Relaxed point defects in ZrCuGe (I4/mmm)

Each is one defect in a periodic cell, named by the atoms that it adds and removes. Nearby atoms may have rearranged, and its site needn't be the most stable one. Unless it was free, the lattice is the bulk crystal's, which may come from another functional.

One Zr vacancy (Cu18Ge18Zr17), relaxed in PBEsol:
53
Lattice="5.6635 5.6635 6.7147 5.6635 -5.6635 6.7147 22.6539 0 13.4294" pbc="T T T"
Zr 3.793 0 2.263
Ge 7.551 0 5.036
Cu 7.573 -1.894 6.728
Cu 9.447 0 6.712
Cu 7.573 1.894 6.728
Ge 7.47 -3.857 8.399
Ge 7.558 0 8.397
Ge 11.327 0 8.383
Ge 7.47 3.857 8.399
Zr 9.43 -1.897 8.984
Zr 13.224 -1.897 8.984
Zr 9.43 1.897 8.984
Zr 13.224 1.897 8.984
Zr 11.327 0 11.132
Zr 11.327 -3.778 11.166
Zr 15.105 0 11.166
Zr 11.327 3.778 11.166
Ge 13.208 -1.881 11.766
Ge 16.99 -1.888 11.751
Ge 13.208 1.881 11.766
Ge 16.99 1.888 11.751
Cu 16.99 -3.784 13.427
Cu 15.096 -1.909 13.443
Cu 18.885 -1.909 13.443
Cu 13.266 0 13.435
Cu 16.99 0 13.431
Cu 20.715 0 13.435
Cu 15.096 1.909 13.443
Cu 18.885 1.909 13.443
Cu 16.99 3.784 13.427
Ge 16.99 -1.894 15.111
Ge 20.848 -1.806 15.114
Ge 20.848 1.806 15.114
Ge 16.99 1.894 15.111
Zr 22.654 -3.793 15.693
Zr 18.861 0 15.693
Zr 22.654 3.793 15.693
Zr 20.756 -1.897 17.888
Zr 24.551 -1.897 17.888
Zr 20.756 1.897 17.888
Zr 24.551 1.897 17.888
Ge 22.654 0 18.369
Ge 26.436 -3.782 18.48
Ge 26.429 0 18.466
Ge 26.436 3.782 18.48
Cu 24.533 0 20.142
Cu 28.317 0 20.146
Cu 28.317 -3.725 20.15
Cu 26.408 -1.894 20.158
Cu 26.408 1.894 20.158
Cu 28.317 3.725 20.15
Ge 26.423 0 21.826
Zr 30.202 0 24.595

One Cu vacancy (Cu17Ge18Zr18), relaxed in PBEsol:
53
Lattice="5.6635 5.6635 6.7147 5.6635 -5.6635 6.7147 22.6539 0 13.4294" pbc="T T T"
Zr 3.775 0.006 2.274
Ge 7.551 0 5.043
Cu 7.618 -1.881 6.715
Cu 5.663 -0.006 6.715
Cu 9.452 0.018 6.715
Cu 7.55 1.888 6.715
Cu 5.663 3.782 6.715
Ge 7.524 -3.776 8.349
Ge 7.551 0 8.386
Ge 11.327 0.001 8.406
Ge 7.551 3.776 8.386
Zr 9.438 -1.894 8.989
Zr 13.216 -1.894 8.989
Zr 9.435 1.888 8.988
Zr 13.219 1.888 8.988
Zr 11.327 -3.776 11.163
Zr 11.327 0.01 11.179
Zr 15.102 0.006 11.155
Zr 11.327 3.766 11.179
Ge 16.99 -1.889 11.738
Ge 16.99 1.888 11.749
Ge 13.214 -1.887 11.758
Ge 13.187 1.888 11.795
Cu 16.99 -3.776 13.429
Cu 15.116 -1.905 13.429
Cu 18.865 -1.905 13.429
Cu 13.281 -0.007 13.429
Cu 16.99 -0.004 13.429
Cu 20.7 -0.007 13.429
Cu 15.112 1.888 13.429
Cu 18.869 1.888 13.429
Cu 16.99 3.78 13.429
Ge 16.99 -1.889 15.121
Ge 20.767 -1.887 15.101
Ge 16.99 1.888 15.11
Ge 20.794 1.888 15.064
Zr 22.654 -3.776 15.695
Zr 18.879 0.006 15.704
Zr 22.654 0.01 15.679
Zr 22.654 3.766 15.679
Zr 20.765 -1.894 17.87
Zr 24.542 -1.894 17.87
Zr 20.762 1.888 17.87
Zr 24.546 1.888 17.87
Ge 26.457 -3.776 18.51
Ge 22.654 0.001 18.453
Ge 26.43 0 18.472
Ge 26.43 3.776 18.472
Cu 26.363 -1.881 20.144
Cu 24.529 0.018 20.144
Cu 26.431 1.888 20.144
Ge 26.43 0 21.816
Zr 30.206 0.006 24.585

One Ge vacancy (Cu18Ge17Zr18), relaxed in PBEsol:
53
Lattice="5.6635 5.6635 6.7147 5.6635 -5.6635 6.7147 22.6539 0 13.4294" pbc="T T T"
Zr 3.774 0 2.277
Ge 7.571 0 5.044
Cu 5.663 -3.774 6.702
Cu 7.55 -1.884 6.718
Cu 5.663 0 6.714
Cu 9.484 0 6.679
Cu 7.55 1.884 6.718
Cu 5.663 3.774 6.702
Ge 7.549 -3.778 8.38
Ge 7.55 0 8.399
Ge 11.327 0 8.359
Ge 7.549 3.778 8.38
Zr 9.438 -1.889 8.975
Zr 13.216 -1.889 8.975
Zr 9.438 1.889 8.975
Zr 13.216 1.889 8.975
Zr 11.327 0 11.148
Zr 11.327 -3.786 11.164
Zr 15.113 0 11.164
Zr 11.327 3.786 11.164
Ge 13.232 -1.905 11.742
Ge 13.232 1.905 11.742
Ge 16.99 -1.907 11.759
Ge 16.99 1.907 11.759
Cu 16.99 -3.82 13.394
Cu 15.107 -1.887 13.432
Cu 18.874 -1.887 13.432
Cu 13.216 0 13.417
Cu 16.99 0 13.429
Cu 20.764 0 13.417
Cu 15.107 1.887 13.432
Cu 18.874 1.887 13.432
Cu 16.99 3.82 13.394
Ge 16.99 -1.886 15.114
Ge 20.768 -1.886 15.095
Ge 16.99 1.886 15.114
Ge 20.768 1.886 15.095
Zr 22.654 -3.774 15.706
Zr 18.88 0 15.706
Zr 22.654 0 15.686
Zr 22.654 3.774 15.706
Zr 20.805 -1.849 17.865
Zr 24.503 -1.849 17.865
Zr 20.805 1.849 17.865
Zr 24.503 1.849 17.865
Ge 26.412 -3.758 18.457
Ge 26.41 0 18.473
Ge 26.412 3.758 18.457
Cu 26.43 -1.884 20.147
Cu 24.497 0 20.108
Cu 26.43 1.884 20.147
Ge 26.431 0 21.828
Zr 30.195 0 24.594
